Relaxed structures from a DFT study of interstitial H in amorphous In-Ga-Zn oxide (In:Ga:Zn = 3:1:2)

They can include metastable forms and reference structures, such as a clean host or a free molecule. Learned potentials proposed many of the starting structures, and made any amorphous part.

A periodic cell (Ga12HIn36O96Zn24, charge +1), relaxed in HSE06:
169
Lattice="13.0442 0 0 0 13.0442 0 0 0 13.0442" pbc="T T T"
O 11.763 10.021 0.086
O 3.366 0.091 0.167
O 5.924 1.487 0.219
O 8.937 9.674 0.213
In 2.258 11.354 0.531
O 8.914 1.736 0.578
O 1.242 8.049 0.74
Ga 12.142 1.422 0.83
In 7.557 0.195 0.904
O 0.873 1.755 0.918
O 9.627 4.277 0.992
O 8.276 6.923 0.997
In 10.288 11.246 1.081
O 6.294 4.444 1.225
O 3.625 5.657 1.299
O 11.738 12.766 1.294
Ga 7.963 8.652 1.385
O 6.112 8.989 1.442
O 3.449 2.455 1.531
O 4.225 11.273 1.609
Zn 5.271 7.029 1.68
In 12.75 9.056 1.777
In 4.542 0.605 1.878
In 10.061 6.127 1.861
Ga 9.494 2.749 2.018
Zn 4.439 4.033 2.118
O 8.682 11.985 2.118
In 2.23 6.985 2.239
O 11.33 2.381 2.287
O 1.228 11.124 2.332
O 11.187 7.778 2.53
O 6.372 0.297 2.75
In 1.865 1.883 2.789
O 11.402 10.417 2.788
O 3.877 8.073 2.907
In 4.724 9.945 3.033
O 8.455 9.087 3.09
In 12.484 12.143 3.137
O 11.615 5.231 3.201
O 8.29 2.809 3.343
In 7.185 4.692 3.279
Ga 12.11 3.535 3.525
O 0.914 3.569 3.457
O 5.937 6.532 3.509
O 0.806 8.111 3.461
O 8.787 5.946 3.632
O 5.491 3.467 3.661
O 3.416 0.662 3.768
O 0.771 0.483 3.928
O 2.72 5.728 3.905
Zn 10.305 9.192 3.908
In 7.888 11.433 3.886
Zn 2.347 12.04 3.855
In 12.3 6.883 4.203
In 6.82 1.662 4.293
In 7.065 8.094 4.285
O 6.265 10.243 4.376
O 3.355 10.481 4.51
Zn 1.792 9.274 4.744
Ga 1.741 4.501 4.833
O 11.381 12.752 4.793
In 4.082 6.987 4.911
O 7.93 0.027 5.182
O 9.281 10.465 5.221
O 11.904 2.995 5.278
Zn 4.888 3.955 5.429
O 11.458 8.39 5.374
O 2.936 3.329 5.574
Zn 8.829 5.704 5.579
In 12.566 1.115 5.723
O 7.443 4.317 5.681
O 0.394 5.511 5.73
O 0.904 10.783 5.787
O 2.569 8.012 5.949
O 5.416 8.333 5.897
In 3.466 1.347 6.014
O 5.578 2.045 5.997
O 8.035 7.586 5.993
In 4.549 10.259 6.289
In 10.234 12.104 6.321
O 4.828 5.633 6.44
O 3.475 12.238 6.546
Zn 11.997 4.359 6.649
Zn 12.564 9.687 6.601
O 10.456 5.658 6.731
O 1.295 0.773 6.753
Zn 1.261 6.963 6.889
In 8.44 9.472 6.894
Ga 1.679 11.968 6.948
Zn 7.413 12.623 6.983
Zn 11.072 7.47 7.137
In 7.042 3.161 7.328
O 11.055 0.799 7.378
In 6.314 7.047 7.412
O 5.913 11.525 7.439
O 11.719 11.124 7.65
O 12.872 8.063 7.673
O 7.885 1.262 7.843
O 8.929 11.371 7.779
O 9.858 8.585 8.123
O 3.786 1.403 8.208
Zn 9.953 2.136 8.219
Zn 3.986 5.308 8.203
O 8.025 6.155 8.313
O 4.018 9.796 8.345
Zn 4.483 12.644 8.275
Ga 9.837 5.09 8.438
O 2.288 6.459 8.429
O 11.428 3.78 8.462
O 7.153 8.817 8.464
O 8.741 3.627 8.615
Zn 12.209 12.793 8.728
O 5.836 4.04 8.809
Zn 3.303 8.065 8.838
O 1.546 12.016 8.806
O 4.986 6.966 9.123
In 1.99 1.099 9.199
O 2.894 3.971 9.176
In 10.443 10.348 9.18
In 5.903 10.355 9.277
O 0.023 1.326 9.484
Ga 8.638 7.636 9.459
Zn 0.114 8.141 9.597
O 10.208 6.422 9.691
In 7.663 0.74 9.809
Zn 7.266 4.947 9.84
In 4.461 2.892 9.945
O 7.345 11.791 10
O 4.347 11.867 10.138
In 1.719 5.358 10.156
O 1.897 8.814 10.174
In 12.198 2.914 10.33
In 2.535 10.782 10.286
O 12.977 6.356 10.425
O 11.26 12.065 10.368
O 5.93 1.496 10.488
O 9.453 1.535 10.477
O 11.867 9.345 10.453
O 9.124 9.28 10.559
O 7.613 6.702 10.821
Zn 5.835 7.525 10.82
O 3.094 1.52 10.962
Ga 11.326 5.968 11.104
O 6.123 9.463 11.223
O 0.878 3.683 11.342
O 10.95 4.19 11.29
Ga 10.42 0.265 11.453
Zn 12.568 10.877 11.486
O 2.786 6.371 11.604
In 4.856 0.201 11.695
O 7.534 4.023 11.748
In 7.937 10.721 11.65
O 1.23 11.578 11.766
O 4.656 3.916 11.911
Zn 2.155 8.171 12.062
In 10.513 8.698 12.056
O 11.468 1.632 12.162
In 9.409 3.186 12.168
H 0.534 4.063 12.157
O 3.258 9.871 12.357
O 9.288 12.246 12.423
Ga 4.098 5.56 12.539
Zn 7.382 5.918 12.692
O 5.493 6.772 12.668
O 10.896 6.82 12.656
O 6.374 11.88 12.723
Zn 2.393 1.829 12.757
Ga 6.163 3.275 12.834
In 5.181 10.143 12.994

A periodic cell (Ga12HIn36O96Zn24, charge -1), relaxed in r2SCAN:
169
Lattice="13.0442 0 0 0 13.0442 0 0 0 13.0442" pbc="T T T"
O 11.791 10.009 0.077
O 3.353 0.085 0.178
O 8.954 9.662 0.212
O 5.925 1.485 0.278
In 2.232 11.348 0.525
O 8.892 1.738 0.591
O 1.233 8.016 0.72
Ga 12.174 1.426 0.788
In 7.563 0.171 0.898
O 0.907 1.749 0.902
O 9.66 4.268 0.985
O 8.262 6.914 1.015
In 10.289 11.235 1.048
O 11.76 12.758 1.225
O 6.347 4.435 1.291
O 3.675 5.643 1.283
Ga 7.977 8.653 1.39
O 6.125 8.977 1.434
O 3.486 2.449 1.572
O 4.2 11.26 1.599
Zn 5.316 7.02 1.668
In 10.086 6.143 1.831
In 12.797 9.103 1.802
In 4.523 0.528 1.911
Ga 9.5 2.749 2.019
Zn 4.484 4.034 2.131
O 8.727 12.018 2.137
In 2.236 6.947 2.206
O 11.343 2.351 2.268
O 1.163 11.041 2.32
O 11.226 7.783 2.51
O 6.371 0.233 2.764
In 1.882 1.879 2.806
O 11.36 10.423 2.787
O 3.874 8.052 2.884
In 4.708 9.929 3.02
O 8.512 9.111 3.077
In 12.413 12.162 3.124
O 11.571 5.21 3.222
O 8.315 2.806 3.371
O 0.923 3.605 3.393
In 7.224 4.705 3.352
Ga 12.118 3.518 3.497
O 5.943 6.514 3.501
O 0.841 8.087 3.464
O 8.789 6.061 3.647
O 5.501 3.449 3.696
O 3.4 0.61 3.816
O 0.736 0.475 3.859
O 2.757 5.69 3.874
In 7.876 11.429 3.888
Zn 2.233 12.015 3.94
Zn 10.293 9.253 3.971
In 12.286 6.888 4.195
In 6.781 1.653 4.278
In 7.124 8.072 4.273
O 6.287 10.16 4.292
O 3.367 10.498 4.524
Zn 1.811 9.255 4.727
Ga 1.734 4.502 4.806
O 11.311 12.794 4.77
In 4.108 6.949 4.886
O 7.826 0.026 5.197
O 11.965 2.992 5.257
O 11.494 8.45 5.343
O 9.25 10.518 5.274
Zn 4.84 3.909 5.457
O 2.895 3.317 5.571
Zn 8.886 5.83 5.599
In 12.582 1.081 5.742
O 7.511 4.423 5.661
O 0.414 5.545 5.696
O 0.964 10.831 5.679
O 5.432 8.249 5.883
O 5.579 2.074 6.037
O 8.062 7.668 6.031
O 2.605 8.015 5.953
In 3.444 1.327 6.09
In 4.554 10.165 6.3
O 4.829 5.584 6.436
In 10.191 12.178 6.374
O 1.391 0.671 6.575
Zn 12.023 4.395 6.586
Zn 12.615 9.745 6.558
O 10.524 5.741 6.69
O 3.636 12.177 6.757
Zn 1.267 6.989 6.885
In 8.215 9.651 6.97
Ga 1.775 11.919 6.978
Zn 7.174 12.666 6.96
Zn 11.027 7.599 7.113
O 6.384 10.847 7.112
In 7.164 3.198 7.278
O 11.161 0.81 7.379
In 6.362 7.005 7.412
O 12.879 8.1 7.641
O 11.716 11.119 7.577
O 8.117 1.331 7.686
O 8.957 11.516 7.92
O 9.787 8.68 8.068
H 6 0.108 8.158
Zn 10.004 2.124 8.183
Zn 4.003 5.333 8.186
O 3.616 1.564 8.262
O 8.114 6.145 8.274
O 11.459 3.822 8.369
Ga 9.918 5.131 8.41
O 2.257 6.418 8.43
O 4.004 9.764 8.386
Zn 4.412 12.882 8.491
O 7.141 8.682 8.635
O 8.817 3.669 8.665
O 1.302 11.673 8.712
Zn 12.505 12.642 8.72
O 5.983 4.075 8.781
Zn 3.298 8.021 8.902
O 4.977 6.916 9.117
In 10.447 10.399 9.148
In 5.88 10.348 9.236
O 3.088 4.01 9.252
O 0.086 1.292 9.373
Ga 8.669 7.668 9.426
In 1.975 2.06 9.469
In 7.692 0.64 9.599
O 10.295 6.501 9.643
Zn 0.112 8.157 9.566
Zn 7.438 4.913 9.833
In 4.731 2.962 10.016
O 7.269 11.743 10.027
In 12.132 2.861 10.243
In 1.681 5.337 10.191
O 1.896 8.779 10.176
In 2.483 10.794 10.227
O 4.316 11.873 10.176
O 9.458 1.484 10.404
O 11.877 9.352 10.427
O 11.334 12.062 10.354
O 12.999 6.44 10.523
O 6.115 1.505 10.568
O 9.15 9.285 10.566
O 0.959 3.481 10.796
O 7.684 6.67 10.811
Zn 5.905 7.508 10.765
O 3.305 1.659 11.086
Ga 11.339 5.961 11.1
O 10.889 4.195 11.171
O 6.108 9.435 11.219
Ga 10.427 0.237 11.393
Zn 12.579 10.871 11.47
O 2.828 6.372 11.583
In 7.925 10.682 11.648
In 4.909 0.22 11.718
O 7.584 4.026 11.783
O 1.221 11.601 11.756
O 4.777 3.956 11.951
Zn 2.131 8.151 12.047
In 10.547 8.681 12.035
O 11.422 1.651 12.145
In 9.448 3.13 12.145
O 3.219 9.842 12.363
O 9.287 12.238 12.393
Ga 4.152 5.587 12.52
Zn 7.439 5.917 12.666
O 5.553 6.79 12.658
O 10.844 6.78 12.662
Zn 2.476 1.878 12.816
O 6.369 11.851 12.752
Ga 6.247 3.266 12.903
In 5.153 10.104 12.973

A periodic cell (Ga12HIn36O96Zn24, charge -1), relaxed in HSE06:
169
Lattice="13.0442 0 0 0 13.0442 0 0 0 13.0442" pbc="T T T"
O 11.767 10.002 0.086
O 3.359 0.079 0.182
O 8.938 9.661 0.207
O 5.922 1.496 0.257
In 2.254 11.336 0.533
O 8.881 1.736 0.593
O 1.24 8.022 0.732
Ga 12.153 1.42 0.794
In 7.544 0.182 0.905
O 0.886 1.738 0.903
O 9.673 4.26 0.986
O 8.283 6.913 1.01
In 10.269 11.231 1.054
O 11.727 12.758 1.244
O 6.336 4.433 1.305
O 3.683 5.669 1.288
Ga 7.98 8.646 1.395
O 6.127 8.976 1.427
O 3.467 2.452 1.575
O 4.216 11.261 1.601
Zn 5.329 7.019 1.675
In 12.78 9.078 1.789
In 4.511 0.544 1.906
In 10.081 6.124 1.851
Ga 9.489 2.748 2.021
Zn 4.473 4.036 2.132
O 8.683 11.988 2.123
In 2.249 6.967 2.214
O 11.332 2.357 2.267
O 1.175 11.053 2.312
O 11.231 7.763 2.501
O 6.352 0.286 2.742
In 1.863 1.862 2.795
O 11.363 10.41 2.773
O 3.88 8.059 2.904
In 4.703 9.932 3.016
O 8.509 9.072 3.088
In 12.416 12.141 3.111
O 11.614 5.213 3.21
O 8.292 2.799 3.358
O 0.93 3.579 3.408
In 7.217 4.703 3.355
Ga 12.125 3.515 3.49
O 5.965 6.535 3.512
O 0.838 8.089 3.454
O 8.819 5.983 3.641
O 5.495 3.47 3.704
O 0.714 0.468 3.838
O 3.378 0.611 3.784
O 2.754 5.697 3.871
In 7.885 11.448 3.905
Zn 2.242 12.014 3.922
Zn 10.294 9.242 3.969
In 12.299 6.889 4.182
In 6.758 1.674 4.274
In 7.087 8.116 4.29
O 6.289 10.184 4.263
O 3.384 10.499 4.531
Zn 1.831 9.246 4.732
Ga 1.738 4.501 4.801
O 11.333 12.742 4.779
In 4.105 6.951 4.894
O 7.775 0.045 5.174
O 11.957 2.97 5.241
O 11.501 8.428 5.339
O 9.246 10.525 5.273
Zn 4.838 3.92 5.468
O 2.893 3.328 5.588
Zn 8.858 5.82 5.599
In 12.576 1.066 5.716
O 7.503 4.389 5.669
O 0.411 5.525 5.693
O 0.986 10.802 5.706
O 2.586 7.975 5.942
O 5.417 8.272 5.874
O 5.559 2.078 6.035
O 8.045 7.68 6.019
In 3.427 1.348 6.111
In 4.583 10.203 6.293
O 4.838 5.607 6.441
In 10.249 12.129 6.397
O 1.383 0.656 6.536
Zn 11.999 4.375 6.566
Zn 12.641 9.722 6.578
O 10.51 5.726 6.689
O 3.639 12.197 6.747
Zn 1.261 6.959 6.896
In 8.236 9.651 6.977
Ga 1.787 11.922 6.974
Zn 7.187 12.674 6.95
Zn 11.03 7.582 7.109
O 6.414 10.848 7.1
In 7.149 3.19 7.288
O 11.173 0.79 7.364
In 6.357 7.036 7.411
O 11.74 11.094 7.603
O 8.107 1.33 7.705
O 12.878 8.079 7.652
O 8.994 11.488 7.915
O 9.795 8.671 8.07
H 5.996 0.104 8.162
Zn 9.996 2.108 8.165
Zn 4.017 5.352 8.203
O 3.574 1.566 8.267
O 8.098 6.154 8.256
O 11.43 3.788 8.356
Ga 9.908 5.116 8.398
O 2.268 6.429 8.446
O 4.044 9.781 8.359
Zn 4.395 12.896 8.502
O 7.152 8.695 8.628
O 8.797 3.671 8.659
O 1.326 11.695 8.714
Zn 12.521 12.65 8.741
O 5.977 4.058 8.791
Zn 3.309 8.048 8.888
O 4.988 6.943 9.111
In 5.899 10.36 9.225
In 10.462 10.381 9.157
O 3.099 4.025 9.272
O 0.092 1.314 9.384
Ga 8.673 7.66 9.411
In 1.974 2.086 9.49
In 7.675 0.653 9.613
O 10.283 6.474 9.631
Zn 0.123 8.163 9.579
Zn 7.439 4.915 9.818
In 4.724 2.978 10.042
O 7.282 11.748 10.014
In 12.131 2.876 10.234
In 1.693 5.356 10.198
O 1.917 8.806 10.178
In 2.475 10.818 10.241
O 4.3 11.879 10.188
O 9.441 1.473 10.412
O 11.876 9.348 10.44
O 11.337 12.061 10.36
O 6.079 1.492 10.545
O 12.996 6.43 10.503
O 9.156 9.289 10.565
O 0.947 3.512 10.767
O 7.688 6.67 10.793
Zn 5.922 7.529 10.764
O 3.294 1.675 11.097
Ga 11.338 5.958 11.087
O 10.892 4.187 11.174
O 6.116 9.459 11.213
Ga 10.42 0.236 11.391
Zn 12.562 10.873 11.494
O 2.827 6.372 11.6
In 7.932 10.693 11.639
In 4.897 0.228 11.72
O 7.596 4.022 11.797
O 1.225 11.564 11.781
O 4.786 3.97 11.96
In 10.534 8.683 12.036
O 11.411 1.645 12.149
Zn 2.158 8.164 12.058
In 9.454 3.131 12.157
O 3.247 9.841 12.392
O 9.298 12.223 12.391
Ga 4.162 5.599 12.528
O 5.566 6.789 12.65
O 10.847 6.79 12.634
Zn 7.458 5.932 12.65
O 6.372 11.867 12.738
Zn 2.471 1.875 12.833
Ga 6.253 3.279 12.913
In 5.177 10.119 12.975

A periodic cell (Ga12HIn36O96Zn24, charge -1), relaxed in r2SCAN:
169
Lattice="13.0442 0 0 0 13.0442 0 0 0 13.0442" pbc="T T T"
O 11.804 9.982 0.076
O 3.329 0.165 0.223
O 8.944 9.645 0.2
O 5.967 1.497 0.276
O 8.998 1.684 0.522
In 2.273 11.403 0.526
O 1.223 7.938 0.741
Ga 12.19 1.392 0.79
O 0.927 1.694 0.839
In 7.586 0.186 0.908
O 9.639 4.269 0.933
O 8.278 6.896 1.039
In 10.299 11.206 1.038
O 6.335 4.441 1.23
O 11.755 12.735 1.241
O 3.686 5.647 1.287
Ga 7.984 8.639 1.397
O 6.131 8.964 1.425
O 4.24 11.251 1.57
O 3.55 2.504 1.708
Zn 5.325 7.007 1.668
In 10.131 6.123 1.81
In 12.82 9.076 1.806
In 4.556 0.628 1.898
Ga 9.547 2.74 1.952
O 8.739 11.999 2.118
O 11.378 2.355 2.241
Zn 4.496 4.08 2.202
In 2.245 6.899 2.243
O 1.18 11.01 2.294
O 11.226 7.784 2.534
In 1.895 1.829 2.716
O 6.403 0.268 2.761
O 11.369 10.399 2.79
O 3.897 8.003 2.903
In 4.725 9.9 2.989
O 11.701 5.209 3.09
O 8.502 9.111 3.093
In 12.455 12.115 3.112
O 8.359 2.816 3.294
In 7.272 4.718 3.31
O 0.931 3.453 3.549
Ga 12.121 3.515 3.512
O 6.004 6.527 3.504
O 0.863 8.062 3.474
O 5.572 3.489 3.726
O 8.891 5.979 3.663
O 0.778 0.431 3.84
O 3.444 0.559 3.813
O 2.823 5.581 3.893
In 7.925 11.42 3.893
Zn 2.294 11.968 3.915
Zn 10.311 9.199 3.963
In 12.315 6.851 4.196
In 6.901 1.671 4.264
In 7.112 8.112 4.319
O 6.278 10.209 4.308
O 3.355 10.406 4.467
Zn 1.827 9.198 4.77
O 11.346 12.748 4.768
Ga 1.784 4.429 4.875
In 4.123 6.931 4.9
O 7.948 0.037 5.173
O 11.786 2.988 5.244
O 9.267 10.476 5.303
O 11.498 8.403 5.361
Zn 4.881 3.893 5.481
O 0.414 5.54 5.633
Zn 8.905 5.756 5.619
In 12.554 1.12 5.66
O 7.55 4.338 5.676
O 0.974 10.779 5.735
O 2.926 3.252 5.77
O 5.431 8.286 5.893
In 3.717 1.124 5.96
O 5.666 2.025 5.991
O 2.59 7.921 5.974
O 8.069 7.629 6.052
In 4.587 10.237 6.27
O 4.86 5.584 6.45
In 10.31 12.1 6.401
O 3.585 12.13 6.531
O 1.342 0.724 6.587
Zn 12.633 9.672 6.578
Zn 12.074 4.302 6.695
O 10.535 5.651 6.759
Zn 1.256 6.887 6.912
Ga 1.791 11.936 6.941
In 8.242 9.634 7.019
Zn 7.36 12.612 6.957
Zn 11.023 7.521 7.115
H 0.624 3.661 7.219
O 6.378 10.984 7.167
In 7.141 3.167 7.32
O 11.198 0.802 7.423
In 6.364 7.027 7.425
O 11.862 11.121 7.629
O 12.874 8.031 7.658
O 7.837 1.216 7.798
O 9.056 11.459 7.928
In 1.758 2.527 7.961
O 3.6 1.512 8.118
O 9.817 8.629 8.097
Zn 4.015 5.337 8.215
Zn 10.152 2.15 8.345
O 8.078 6.096 8.32
O 3.979 9.749 8.365
O 11.436 3.768 8.533
Ga 9.898 5.061 8.476
O 2.25 6.389 8.484
O 7.13 8.723 8.627
O 8.789 3.574 8.657
Zn 12.576 12.829 8.747
O 5.868 4.021 8.793
Zn 3.293 7.994 8.847
O 1.563 11.904 8.787
O 2.931 3.958 9.121
O 4.988 6.907 9.121
In 10.546 10.363 9.148
In 5.786 10.466 9.235
O 0.402 1.477 9.276
Zn 2.925 0.207 9.402
Ga 8.657 7.647 9.449
Zn 0.11 8.053 9.578
O 10.246 6.426 9.722
In 7.684 0.72 9.767
Zn 7.293 4.929 9.848
In 4.513 2.815 9.892
O 7.255 11.791 9.98
O 1.881 8.69 10.195
In 1.711 5.252 10.297
In 2.543 10.626 10.32
O 4.252 11.861 10.258
O 11.452 12.089 10.308
O 9.511 1.484 10.428
In 12.45 2.852 10.442
O 11.915 9.307 10.446
O 12.994 6.327 10.491
O 6.03 1.531 10.586
O 9.176 9.29 10.555
O 7.647 6.692 10.831
Zn 5.876 7.538 10.782
O 3.25 1.429 10.919
Ga 11.347 5.896 11.14
O 6.091 9.472 11.189
O 11.022 4.112 11.267
Ga 10.502 0.21 11.38
O 1.101 3.551 11.401
Zn 12.612 10.837 11.485
O 2.888 6.372 11.567
In 7.933 10.686 11.595
O 7.561 4.02 11.736
O 1.255 11.575 11.744
In 4.883 0.223 11.783
O 4.689 3.899 11.872
In 10.543 8.658 12.041
O 11.58 1.555 12.089
In 9.438 3.145 12.089
Zn 2.144 8.094 12.096
Zn 2.078 2.028 12.341
O 9.358 12.18 12.327
O 3.221 9.795 12.393
Ga 4.163 5.541 12.529
Zn 7.428 5.905 12.692
O 5.551 6.767 12.656
O 10.872 6.767 12.683
O 6.422 11.861 12.739
Ga 6.181 3.272 12.828
In 5.174 10.123 12.966

A periodic cell (Ga12HIn36O96Zn24, charge -1), relaxed in HSE06:
169
Lattice="13.0442 0 0 0 13.0442 0 0 0 13.0442" pbc="T T T"
O 11.785 9.977 0.089
O 3.362 0.138 0.246
O 8.941 9.647 0.202
O 5.967 1.513 0.252
O 8.977 1.686 0.534
In 2.306 11.387 0.541
Ga 12.175 1.388 0.79
O 0.914 1.689 0.815
O 1.238 7.96 0.757
In 7.567 0.191 0.918
O 9.649 4.262 0.94
O 8.302 6.898 1.029
In 10.29 11.209 1.049
O 6.324 4.452 1.239
O 3.692 5.679 1.288
O 11.735 12.74 1.262
Ga 7.995 8.635 1.403
O 6.143 8.954 1.42
O 4.252 11.207 1.572
O 3.533 2.523 1.726
Zn 5.336 7.006 1.673
In 10.122 6.109 1.832
In 12.797 9.047 1.796
In 4.55 0.681 1.896
Ga 9.54 2.739 1.959
O 8.707 11.978 2.111
O 11.373 2.363 2.235
Zn 4.481 4.1 2.213
In 2.261 6.927 2.252
O 1.212 11.049 2.309
O 11.235 7.762 2.53
O 6.383 0.322 2.738
In 1.872 1.833 2.694
O 11.388 10.392 2.779
O 3.906 8.01 2.926
In 4.739 9.892 3.001
O 11.697 5.21 3.109
O 8.515 9.08 3.101
In 12.473 12.107 3.104
O 8.348 2.814 3.293
In 7.263 4.716 3.309
O 0.936 3.473 3.511
Ga 12.13 3.516 3.502
O 6.02 6.541 3.511
O 0.861 8.068 3.467
O 5.576 3.504 3.725
O 8.891 5.935 3.661
O 0.752 0.462 3.826
O 3.426 0.57 3.795
O 2.824 5.6 3.889
In 7.949 11.415 3.907
Zn 2.329 11.967 3.88
Zn 10.327 9.19 3.964
In 12.334 6.848 4.193
In 6.89 1.684 4.261
In 7.104 8.127 4.325
O 6.305 10.208 4.286
O 3.386 10.409 4.484
Zn 1.85 9.201 4.772
O 11.377 12.696 4.782
Ga 1.789 4.428 4.85
In 4.123 6.939 4.912
O 7.911 0.04 5.146
O 11.816 2.969 5.23
O 9.273 10.477 5.309
O 11.513 8.382 5.359
Zn 4.881 3.903 5.478
In 12.552 1.1 5.646
O 0.421 5.526 5.626
Zn 8.88 5.742 5.625
O 2.937 3.248 5.719
O 7.541 4.308 5.689
O 0.998 10.758 5.771
In 3.701 1.151 5.949
O 5.424 8.302 5.89
O 5.656 2.024 5.981
O 8.056 7.642 6.047
O 2.578 7.898 5.964
In 4.606 10.264 6.28
In 10.36 12.057 6.418
O 4.863 5.598 6.452
O 3.59 12.161 6.518
O 1.313 0.716 6.604
Zn 12.662 9.654 6.606
Zn 12.061 4.285 6.679
O 10.522 5.642 6.757
Zn 1.256 6.87 6.92
Ga 1.805 11.941 6.949
Zn 7.394 12.613 6.944
In 8.253 9.632 7.024
Zn 11.022 7.511 7.113
H 0.671 3.674 7.235
O 6.397 10.987 7.166
In 7.122 3.158 7.328
O 11.188 0.783 7.405
In 6.356 7.05 7.425
O 12.872 8.012 7.671
O 11.873 11.097 7.658
O 7.839 1.218 7.81
O 9.079 11.441 7.918
In 1.726 2.502 8.009
O 3.576 1.532 8.103
O 9.82 8.627 8.099
Zn 4.018 5.343 8.224
Zn 10.119 2.131 8.32
O 8.061 6.105 8.304
O 4.018 9.76 8.347
O 11.412 3.743 8.517
Ga 9.892 5.047 8.464
O 2.26 6.396 8.495
O 8.769 3.581 8.65
O 7.14 8.729 8.624
O 5.858 4.003 8.801
Zn 3.302 8.013 8.843
O 1.597 11.908 8.796
Zn 12.571 12.828 8.758
O 2.923 3.959 9.134
O 4.994 6.923 9.116
In 10.548 10.348 9.161
In 5.806 10.465 9.235
O 0.355 1.488 9.295
Zn 3.012 0.183 9.373
Ga 8.659 7.638 9.435
Zn 0.115 8.057 9.592
O 10.235 6.41 9.705
In 7.662 0.717 9.771
Zn 7.298 4.924 9.832
In 4.496 2.826 9.911
O 7.271 11.787 9.976
O 1.895 8.712 10.195
In 1.707 5.264 10.292
O 4.255 11.852 10.273
O 11.443 12.088 10.319
O 9.478 1.472 10.44
In 12.402 2.869 10.429
In 2.536 10.643 10.352
O 5.989 1.5 10.547
O 12.982 6.311 10.469
O 11.912 9.309 10.459
O 9.181 9.292 10.559
O 7.653 6.688 10.816
Zn 5.895 7.552 10.778
O 3.239 1.425 10.92
Ga 11.335 5.898 11.128
O 6.104 9.488 11.194
O 10.983 4.116 11.255
Ga 10.485 0.21 11.38
O 1.057 3.565 11.359
Zn 12.595 10.844 11.506
O 2.865 6.36 11.586
In 7.941 10.693 11.597
O 7.562 4.016 11.747
In 4.873 0.231 11.794
O 1.256 11.539 11.787
O 4.688 3.911 11.878
In 10.533 8.665 12.045
O 11.553 1.559 12.094
In 9.426 3.142 12.108
Zn 2.165 8.104 12.102
Zn 2.014 2.05 12.283
O 9.367 12.168 12.335
O 3.251 9.797 12.392
Ga 4.164 5.552 12.532
O 5.555 6.766 12.641
Zn 7.437 5.923 12.678
O 10.877 6.78 12.661
O 6.427 11.872 12.734
Ga 6.177 3.293 12.839
In 5.196 10.128 12.974
